Relaxed surfaces of AgNiO2 (R-3m)

Miller indices refer to the conventional cell with roughly a = 2.9 Å, c = 18.4 Å. A slab's termination, or an adsorbate's site, needn't be the most stable one. Unless it was free, the lattice is the bulk crystal's, which may come from another functional.

A (01-12) slab (4 Ag, 4 Ni and 8 O atoms, net moment 4 μB), relaxed in r2SCAN:
16
Lattice="2.9232 0 0 0 6.343 0 0 0 22.829" pbc="T T F"
O 0 3.025 7.261
Ag 0 5.051 7.679
Ni 1.462 1.951 7.75
O 0 0.76 8.103
O 1.462 2.294 9.718
Ni 0 1.151 10.168
Ag 1.462 4.336 10.16
O 1.462 0.018 10.652
O 0 1.61 12.177
Ni 1.462 0.476 12.661
Ag 0 3.635 12.669
O 0 5.677 13.111
O 1.462 0.868 14.726
Ag 1.462 2.92 15.15
Ni 0 6.02 15.079
O 1.462 4.946 15.568

A (01-12) slab with C added as an adsorbate (12 Ag, 1 C, 12 Ni and 24 O atoms, net moment 12 μB), relaxed in r2SCAN with the first 24 atoms held:
49
Lattice="2.9232 6.343 0 -5.8465 6.343 0 0 0 22.829" pbc="T T F"
O 0 3.025 6.011
O -2.923 9.368 6.011
O 0 9.368 6.011
Ag -2.923 5.051 6.429
Ag 0 5.051 6.429
Ag -2.923 11.394 6.429
Ni -1.462 1.951 6.5
Ni -4.385 8.294 6.5
Ni -1.462 8.294 6.5
O 0 0.76 6.853
O -2.923 7.103 6.853
O 0 7.103 6.853
O -1.462 2.294 8.468
O -4.385 8.637 8.468
O -1.462 8.637 8.468
Ni 0 1.151 8.918
Ag -1.462 4.336 8.91
Ag 1.462 4.336 8.91
Ni -2.923 7.495 8.918
Ni 0 7.495 8.918
Ag -1.462 10.679 8.91
O -4.385 6.361 9.402
O -1.462 6.361 9.402
O 1.462 6.361 9.402
O -0.032 1.621 10.912
O -2.901 7.953 10.899
O -0.004 7.982 10.937
Ag -2.914 3.653 11.445
Ag -0.01 3.661 11.353
Ni -4.378 6.814 11.424
Ni -1.457 6.819 11.384
Ni 1.463 6.815 11.391
Ag -2.926 9.972 11.401
O 0.001 5.684 11.802
O -2.947 11.991 11.92
O -2.862 5.664 11.963
O -4.339 7.338 13.418
O 1.669 7.42 13.414
O -1.715 7.52 13.44
Ni -0.022 7.349 13.799
Ag -1.39 3.114 13.942
Ni -2.95 6.197 13.895
Ag -4.438 9.356 13.885
Ni -2.867 12.442 13.856
Ag -1.565 9.534 13.977
C -0.085 5.657 14.447
O 0.998 5.034 14.62
O -4.302 5.108 14.566
O -1.26 5.154 14.587

A (01-12) slab with O added as an adsorbate (12 Ag, 12 Ni and 25 O atoms, net moment 12 μB), relaxed in r2SCAN with the first 24 atoms held:
49
Lattice="2.9232 6.343 0 -5.8465 6.343 0 0 0 22.829" pbc="T T F"
O 0 3.025 6.011
O -2.923 9.368 6.011
O 0 9.368 6.011
Ag -2.923 5.051 6.429
Ag 0 5.051 6.429
Ag -2.923 11.394 6.429
Ni -1.462 1.951 6.5
Ni -4.385 8.294 6.5
Ni -1.462 8.294 6.5
O 0 0.76 6.853
O -2.923 7.103 6.853
O 0 7.103 6.853
O -1.462 2.294 8.468
O -4.385 8.637 8.468
O -1.462 8.637 8.468
Ni 0 1.151 8.918
Ag -1.462 4.336 8.91
Ag 1.462 4.336 8.91
Ni -2.923 7.495 8.918
Ni 0 7.495 8.918
Ag -1.462 10.679 8.91
O -4.385 6.361 9.402
O -1.462 6.361 9.402
O 1.462 6.361 9.402
O 0.074 1.656 10.844
O -2.9 7.95 10.923
O -0.02 7.915 10.936
Ni 1.441 6.797 11.337
Ag -2.969 3.626 11.389
Ag -0.039 3.63 11.406
Ni -4.387 6.842 11.378
Ag -2.94 9.979 11.393
Ni -1.492 6.791 11.456
O -2.937 12.034 11.775
O -2.98 5.671 11.904
O -0.129 5.607 11.965
O 1.467 7.256 13.207
O -4.449 7.329 13.389
O -1.517 7.187 13.548
Ni -2.954 12.457 13.736
Ag -1.635 2.873 13.793
Ni -3.084 6.086 13.869
Ni 0.082 6.119 13.907
Ag -1.587 9.283 13.908
Ag -4.442 9.375 13.872
O -4.533 5.021 14.29
O 1.535 5.061 14.33
O -2.056 4.751 14.602
O -0.84 5.178 15.112

A (01-12) slab (12 Ag, 12 Ni and 24 O atoms, net moment 12 μB), relaxed in r2SCAN with the first 24 atoms held:
48
Lattice="2.9232 6.343 0 -5.8465 6.343 0 0 0 22.829" pbc="T T F"
O 0 3.025 6.011
O -2.923 9.368 6.011
O 0 9.368 6.011
Ag -2.923 5.051 6.429
Ag 0 5.051 6.429
Ag -2.923 11.394 6.429
Ni -1.462 1.951 6.5
Ni -4.385 8.294 6.5
Ni -1.462 8.294 6.5
O 0 0.76 6.853
O -2.923 7.103 6.853
O 0 7.103 6.853
O -1.462 2.294 8.468
O -4.385 8.637 8.468
O -1.462 8.637 8.468
Ni 0 1.151 8.918
Ag -1.462 4.336 8.91
Ag 1.462 4.336 8.91
Ni -2.923 7.495 8.918
Ni 0 7.495 8.918
Ag -1.462 10.679 8.91
O -4.385 6.361 9.402
O -1.462 6.361 9.402
O 1.462 6.361 9.402
O 0.005 1.606 10.927
O -2.92 7.949 10.927
O 0.004 7.949 10.927
Ag -2.925 3.631 11.418
Ag -0.001 3.631 11.417
Ni -4.387 6.815 11.41
Ni -1.464 6.816 11.41
Ni 1.46 6.814 11.408
Ag -2.924 9.973 11.418
O -2.932 5.672 11.858
O -0.009 5.672 11.858
O -2.929 12.015 11.856
O -4.392 7.203 13.472
O -1.468 7.203 13.473
O 1.456 7.202 13.471
Ni -2.928 6.012 13.826
Ni -0.005 6.011 13.825
Ni -2.928 12.354 13.825
Ag -1.466 2.912 13.897
Ag -4.389 9.254 13.898
Ag -1.467 9.255 13.899
O -4.39 4.938 14.315
O -1.467 4.938 14.315
O 1.459 4.937 14.313

A (01-12) slab (5 Ag, 5 Ni and 10 O atoms, net moment 5 μB), relaxed in r2SCAN:
20
Lattice="2.9232 0 0 0 6.343 0 0 0 25.2693" pbc="T T F"
O 0 3.056 7.27
Ag 0 5.082 7.705
Ni 1.462 1.988 7.775
O 0 0.792 8.146
O 1.462 2.362 9.728
Ni 0 1.208 10.188
Ag 1.462 4.392 10.186
O 1.462 0.059 10.767
O 0 1.631 12.196
Ni 1.462 0.477 12.635
Ag 0 3.649 12.635
O 0 5.667 13.074
O 1.462 0.895 14.503
Ag 1.462 2.906 15.083
Ni 0 6.09 15.081
O 1.462 4.936 15.541
O 0 0.163 17.123
Ni 1.462 5.31 17.495
Ag 0 2.216 17.564
O 0 4.241 18

A (01-18) slab (7 Ag, 7 Ni and 14 O atoms, net moment 6.9 μB), relaxed in r2SCAN:
28
Lattice="2.9232 0 0 0 9.1083 0 0 0 24.9094" pbc="T T F"
O 0 1.446 7.37
Ag 1.462 7.121 7.44
Ni 1.462 2.665 7.495
O 0 3.847 7.456
O 1.462 8.684 8.904
Ag 0 5.26 8.96
Ni 0 0.845 9.126
O 1.462 2.072 9.408
O 0 6.712 10.445
Ni 1.462 7.991 10.672
O 0 0.184 10.894
Ag 1.462 3.528 10.868
O 1.462 4.882 12.429
Ag 0 1.603 12.455
Ni 0 6.157 12.455
O 1.462 7.432 12.48
O 0 3.022 14.016
Ag 1.462 8.785 14.041
Ni 1.462 4.323 14.237
O 0 5.602 14.465
O 1.462 1.133 15.501
Ni 0 2.361 15.784
Ag 0 7.053 15.949
O 1.462 3.63 16.005
Ni 1.462 0.541 17.414
O 0 1.759 17.54
Ag 1.462 5.193 17.469
O 0 8.466 17.454

A (01-15) slab (10 Ag, 10 Ni and 20 O atoms, net moment 10 μB), relaxed in r2SCAN:
40
Lattice="2.9232 0 0 0 14.8578 0 0 0 24.8182" pbc="T T F"
Ag 0 14.815 7.457
O 0 4.351 8.102
O 1.462 11.607 8.121
O 0 1.957 8.166
Ni 1.462 3.18 8.236
Ni 0 10.457 8.392
O 1.462 9.24 8.526
Ag 0 6.086 9.193
Ag 1.462 13.319 9.268
Ni 0 1.556 10.228
O 1.462 2.814 10.206
O 1.462 0.272 10.299
O 0 7.774 10.391
Ni 1.462 9.028 10.37
O 0 10.272 10.387
Ag 1.462 4.593 11.306
Ag 0 12.025 11.471
O 1.462 8.82 12.248
O 0 1.332 12.251
Ni 1.462 0.12 12.409
Ni 0 7.549 12.409
O 1.462 6.277 12.57
O 0 13.765 12.567
Ag 0 3.073 13.347
Ag 1.462 10.504 13.513
O 0 4.825 14.432
Ni 1.462 6.069 14.448
O 0 7.323 14.427
O 1.462 14.826 14.519
O 1.462 12.284 14.612
Ni 0 13.541 14.591
Ag 1.462 1.778 15.55
Ag 0 9.012 15.625
O 1.462 5.857 16.292
Ni 0 4.641 16.426
Ni 1.462 11.918 16.582
O 1.462 3.49 16.698
O 0 10.746 16.717
O 0 13.141 16.652
Ag 0 0.282 17.361

A (01-15) slab (5 Ag, 5 Ni and 10 O atoms, net moment 5 μB), relaxed in r2SCAN with the first 8 atoms held:
20
Lattice="2.9232 0 0 1.4616 7.4289 0 0 0 23.9171" pbc="T T F"
O 1.462 2.84 10.185
Ni 2.923 1.558 10.325
O 1.462 0.276 10.466
Ag 1.462 4.553 11.367
O 2.923 1.402 12.268
Ni 1.462 0.12 12.409
O 1.462 6.267 12.55
Ag 2.923 3.115 13.451
Ag 1.462 7.355 7.415
O 2.923 4.319 8.053
O 2.923 1.894 8.207
Ni 1.462 3.134 8.236
Ag 2.923 5.959 9.303
O 2.923 4.905 14.447
O 2.923 7.382 14.398
Ni 1.462 6.121 14.461
Ag 1.462 1.699 15.588
O 1.462 5.89 16.307
Ni 2.923 4.661 16.424
O 1.462 3.499 16.632

A (0 2 -2 13) slab (11 Ag, 11 Ni and 22 O atoms, net moment 10.9 μB), relaxed in r2SCAN with the first 16 atoms held:
44
Lattice="2.9232 0 0 1.4616 16.4283 0 0 0 24.3164" pbc="T T F"
Ni 2.923 1.149 10.498
O 1.462 2.438 10.521
O 2.923 16.288 10.475
Ag 1.462 13.047 10.969
O 2.923 7.228 11.417
Ni 1.462 8.518 11.44
O 2.923 9.807 11.463
Ag 1.462 3.988 11.911
O 2.923 0.748 12.405
O 1.462 14.597 12.359
Ni 2.923 15.886 12.382
Ag 2.923 11.357 12.853
O 1.462 5.538 13.301
Ni 2.923 6.827 13.324
O 1.462 8.116 13.348
Ag 2.923 2.297 13.796
Ag 1.462 16.336 7.405
O 2.923 13.098 7.721
O 2.923 10.675 7.773
Ni 1.462 11.91 7.809
Ag 1.462 7.246 8.243
O 2.923 1.752 8.448
Ni 1.462 2.981 8.625
O 2.923 4.181 8.589
Ag 2.923 14.676 9.089
O 1.462 8.969 9.51
Ni 2.923 10.22 9.593
O 1.462 11.438 9.734
Ag 2.923 5.665 10.024
O 2.923 12.98 14.083
Ni 1.462 14.201 14.238
O 2.923 15.475 14.323
Ag 1.462 9.706 14.751
O 2.923 3.928 15.015
Ni 1.462 5.131 15.168
O 2.923 6.373 15.259
Ag 1.462 0.623 15.727
Ni 2.923 12.494 16.009
O 1.462 13.728 16.049
O 1.462 11.305 16.095
Ag 2.923 8.087 16.534
Ni 2.923 3.444 16.944
O 1.462 2.264 17.01
O 1.462 4.678 16.978

A (1 2 -3 14) slab (14 Ag, 14 Ni and 28 O atoms, net moment 14 μB), relaxed in r2SCAN:
56
Lattice="7.5713 0 0 0 7.7342 0 0 0 25.3558" pbc="T T F"
O 5.702 0.405 7.261
Ni 4.377 1.291 7.911
O 5.046 3.005 7.901
Ag 0.046 5.129 7.86
O 2.723 2.167 8.183
Ag 7.357 0.115 8.328
Ni 3.529 3.829 8.529
O 4.353 5.437 8.781
O 1.958 4.872 8.932
Ag 6.702 2.822 9.154
Ni 2.931 6.489 9.221
O 3.944 0.3 9.44
O 1.47 7.651 9.479
Ni 2.409 1.573 9.926
Ag 6.008 5.532 10.042
O 0.79 2.75 10.41
O 3.354 3.164 10.401
Ag 5.633 0.507 10.673
Ni 1.759 4.351 10.764
O 2.653 5.985 11.16
O 0.128 5.572 11.281
Ni 1.189 7.143 11.487
Ag 5.034 3.288 11.565
O 2.238 0.972 11.704
O 7.317 0.574 11.885
Ni 0.663 2.181 12.246
Ag 4.376 6.094 12.371
O 1.596 3.802 12.558
O 6.681 3.38 12.798
Ag 3.901 1.087 12.985
Ni 0.042 5.001 13.11
O 0.96 6.608 13.471
O 6.039 6.21 13.652
Ag 3.243 3.893 13.791
Ni 7.088 0.039 13.868
O 0.577 1.61 14.075
O 5.624 1.197 14.196
Ni 6.518 2.831 14.592
Ag 2.644 6.675 14.683
O 7.487 4.432 14.946
O 4.923 4.018 14.954
Ag 2.269 1.649 15.313
Ni 5.867 5.609 15.43
O 4.332 6.881 15.916
O 6.807 7.265 15.877
Ni 5.345 0.693 16.135
Ag 1.575 4.36 16.202
O 6.318 2.309 16.423
O 3.923 1.745 16.575
Ni 4.748 3.353 16.827
Ag 0.92 7.067 17.027
O 5.553 5.014 17.172
Ni 3.899 5.891 17.445
Ag 0.66 2.053 17.496
O 3.231 4.177 17.455
O 2.575 6.777 18.095

A (1 1 -2 12) slab (10 Ag, 10 Ni and 20 O atoms, net moment 10 μB), relaxed in r2SCAN:
40
Lattice="5.0632 0 0 1.6877 8.4597 0 0 0 24.6726" pbc="T T F"
O 2.859 3.356 7.318
Ag 5.921 5.597 7.696
Ni 2.32 1.79 7.874
O 1.691 0.009 8.054
O 0.616 2.248 8.223
Ni 5.077 0.588 8.684
Ag 3.31 4.769 8.657
O 5.886 7.391 8.928
O 3.471 1.306 9.295
Ag 0.768 3.721 9.72
Ni 4.22 8.036 9.683
O 3.445 6.235 10.083
O 0.926 0.267 10.447
Ni 1.702 6.988 10.71
Ag 3.38 2.801 10.773
O 5.871 5.225 11.188
O 5.008 7.668 11.386
Ni 4.222 5.981 11.794
Ag 0.866 1.791 11.858
O 3.338 4.34 12.178
O 2.569 6.645 12.494
Ag 3.353 0.735 12.815
Ni 1.685 5.004 12.879
O 0.899 3.317 13.286
O 5.1 5.76 13.485
Ag 2.527 8.184 13.899
Ni 4.205 3.997 13.962
O 3.293 2.258 14.226
O 2.462 4.75 14.589
Ni 1.687 2.949 14.989
Ag 5.139 7.264 14.953
O 0.748 1.219 15.377
O 5.084 3.594 15.745
Ni 4.205 1.938 15.988
Ag 2.597 6.216 16.016
O 3.603 0.278 16.449
O 2.529 2.516 16.619
Ni 1.9 0.735 16.798
Ag 5.049 5.388 16.977
O 3.048 7.629 17.355

A (1 2 -3 11) slab (13 Ag, 13 Ni and 26 O atoms, net moment 13 μB), relaxed in r2SCAN with the first 19 atoms held:
52
Lattice="7.5713 0 0 2.8216 7.2011 0 0 0 25.6016" pbc="T T F"
O 5.302 6.229 10.932
Ni 4.021 0.205 11.141
O 5.561 1.381 11.35
Ag 9.499 5.178 11.556
O 3.045 1.773 11.762
Ni 4.585 2.95 11.971
O 6.125 4.127 12.18
Ag 7.242 0.722 12.386
O 3.609 4.519 12.592
Ni 5.149 5.696 12.801
O 6.689 6.872 13.01
Ag 7.806 3.468 13.216
O 1.352 0.064 13.422
Ni 2.892 1.24 13.631
O 4.432 2.417 13.839
Ag 8.371 6.213 14.046
O 1.916 2.809 14.252
Ni 3.456 3.986 14.461
O 4.996 5.162 14.669
O 1.137 2.433 7.233
Ag 4.838 6.059 7.632
Ni 7.873 3.737 7.98
O 9.139 5.083 7.963
Ag 2.63 1.524 8.18
O 6.688 5.19 8.372
Ni 8.104 6.417 8.687
O 6.658 0.399 8.86
Ag 3.168 4.232 8.973
O 4.241 0.733 9.186
Ni 5.747 1.877 9.456
O 7.261 2.982 9.584
Ag 3.599 6.952 9.913
O 4.809 3.46 9.977
Ni 6.326 4.646 10.27
O 7.806 5.841 10.591
Ag 1.395 2.422 10.682
Ag 6.1 1.795 14.904
O 2.511 5.547 14.957
Ni 3.987 6.739 15.288
O 2.686 0.724 15.587
Ag 6.686 4.464 15.778
O 7.838 1.208 15.925
Ni 1.765 2.313 16.129
O 3.278 3.455 16.356
Ag 7.154 7.149 16.61
O 8.443 3.792 16.739
Ni 2.26 4.98 16.87
O 3.68 6.221 17.068
Ag 4.911 2.667 17.356
Ni 7.251 0.419 17.528
O 8.803 6.311 17.572
O 6.42 1.725 18.252

A (0 1 -1 11) slab (16 Ag, 16 Ni and 32 O atoms, net moment 16 μB), relaxed in r2SCAN with the first 24 atoms held:
64
Lattice="5.8465 0 0 1.4616 11.1154 0 0 0 25.5408" pbc="T T F"
Ni 2.923 1.361 11.028
Ni 5.846 1.361 11.028
O 1.462 2.603 11.378
O 4.385 2.603 11.378
Ag 2.923 5.862 11.724
Ag 5.846 5.862 11.724
O 1.462 9.121 12.07
O 4.385 9.121 12.07
Ni 2.923 10.363 12.42
Ni 5.846 10.363 12.42
O 2.923 0.488 12.77
O 5.846 0.488 12.77
Ag 1.462 3.748 13.116
Ag 4.385 3.748 13.116
O 2.923 7.007 13.463
O 5.846 7.007 13.463
Ni 1.462 8.248 13.813
Ni 4.385 8.248 13.813
O 2.923 9.49 14.163
O 5.846 9.49 14.163
Ag 2.923 1.634 14.509
Ag 5.846 1.634 14.509
O 1.462 4.893 14.855
O 4.385 4.893 14.855
O 5.848 10.725 6.82
Ag 2.985 0.971 7.62
Ag 5.779 0.977 7.622
O 1.465 4.391 8.045
O 4.39 4.395 8.052
Ni 2.925 5.575 8.391
Ni 5.853 5.578 8.391
O 1.469 6.746 8.609
O 4.385 6.738 8.627
Ag 5.847 9.969 8.842
Ag 2.922 10.027 8.857
O 2.829 2.289 9.262
O 5.934 2.302 9.258
Ni 1.464 3.479 9.684
Ni 4.387 3.476 9.665
O 2.887 4.613 10.128
O 5.896 4.621 10.127
Ag 1.464 7.974 10.292
Ag 4.385 7.972 10.299
O 1.467 0.135 10.713
O 4.384 0.051 10.727
Ni 2.92 6.108 15.222
Ni 5.845 6.108 15.224
O 1.46 7.309 15.58
O 4.375 7.334 15.556
Ag 5.845 10.601 15.901
Ag 2.923 10.677 15.942
O 2.902 2.869 16.214
O 5.868 2.869 16.214
Ni 4.384 4.026 16.596
Ni 1.461 4.072 16.582
O 2.937 5.209 16.932
O 5.831 5.207 16.934
Ag 1.469 8.659 17.245
Ag 4.375 8.654 17.246
O 4.384 0.439 17.704
O 1.46 0.743 17.675
Ni 3.029 1.757 17.815
Ni 5.738 1.757 17.815
O 4.384 3.073 18.217

A (11-29) slab (18 Ag, 18 Ni and 36 O atoms, net moment 18 μB), relaxed in r2SCAN:
72
Lattice="7.5713 0 0 1.1286 10.0633 0 0 0 25.141" pbc="T T F"
O 6.343 4.166 7.343
Ag 1.148 5.827 7.442
O 6.711 9.01 7.371
Ni 4.87 4.815 8.015
Ni 5.378 9.798 8.107
O 3.167 5.677 8.33
O 4.957 1.387 8.375
O 5.53 6.435 8.439
Ag 8.364 8.514 8.373
Ag 7.83 3.44 8.471
O 2.606 0.584 8.551
Ni 4 7.209 9.037
Ni 3.465 2.143 9.084
Ag 6.694 1.028 9.533
O 4.396 3.709 9.488
O 2.465 8.169 9.513
O 4.935 8.719 9.602
O 1.903 3.063 9.658
Ag 7.171 6.072 9.691
Ni 2.862 4.784 10.166
Ni 3.453 9.814 10.195
O 0.796 0.812 10.828
Ag 6.086 3.547 10.756
Ag 6.69 8.607 10.757
O 3.282 1.362 10.935
O 1.285 5.809 10.89
O 3.811 6.392 10.864
Ni 1.752 2.342 11.41
Ni 2.297 7.375 11.369
O 8.375 8.356 11.932
O 3.275 8.974 11.875
Ag 5.032 1.155 12.015
O 7.778 3.286 11.986
O 2.658 3.894 11.979
Ag 5.535 6.171 12.046
Ni 1.774 9.994 12.545
Ni 1.189 4.958 12.596
Ag 4.373 3.734 13.126
Ag 4.999 8.781 13.095
O 6.747 0.995 13.162
O 1.627 1.603 13.156
O 2.159 6.596 13.209
O 7.259 5.979 13.266
Ni 7.654 2.547 13.731
Ni 8.237 7.578 13.772
O 6.123 3.528 14.206
O 1.038 4.078 14.313
O 6.723 8.56 14.277
O 1.677 9.144 14.251
Ag 3.319 1.342 14.385
Ag 3.844 6.346 14.384
Ni 7.081 5.138 14.946
Ni 6.543 0.105 14.975
O 7.503 1.826 15.483
O 5.599 6.234 15.539
Ag 3.363 8.881 15.45
Ag 2.711 3.862 15.608
O 8.069 6.784 15.628
O 5.009 1.181 15.653
Ni 5.941 2.746 16.057
Ni 6.534 7.744 16.104
O 6.8 4.305 16.59
Ag 1.576 1.45 16.67
O 5.004 8.518 16.702
O 4.448 3.503 16.766
Ag 2.17 6.439 16.768
O 7.367 9.276 16.811
Ni 5.156 5.154 17.034
Ni 4.536 0.074 17.126
Ag 1.815 9.125 17.699
O 3.062 0.723 17.798
O 3.823 5.942 17.77
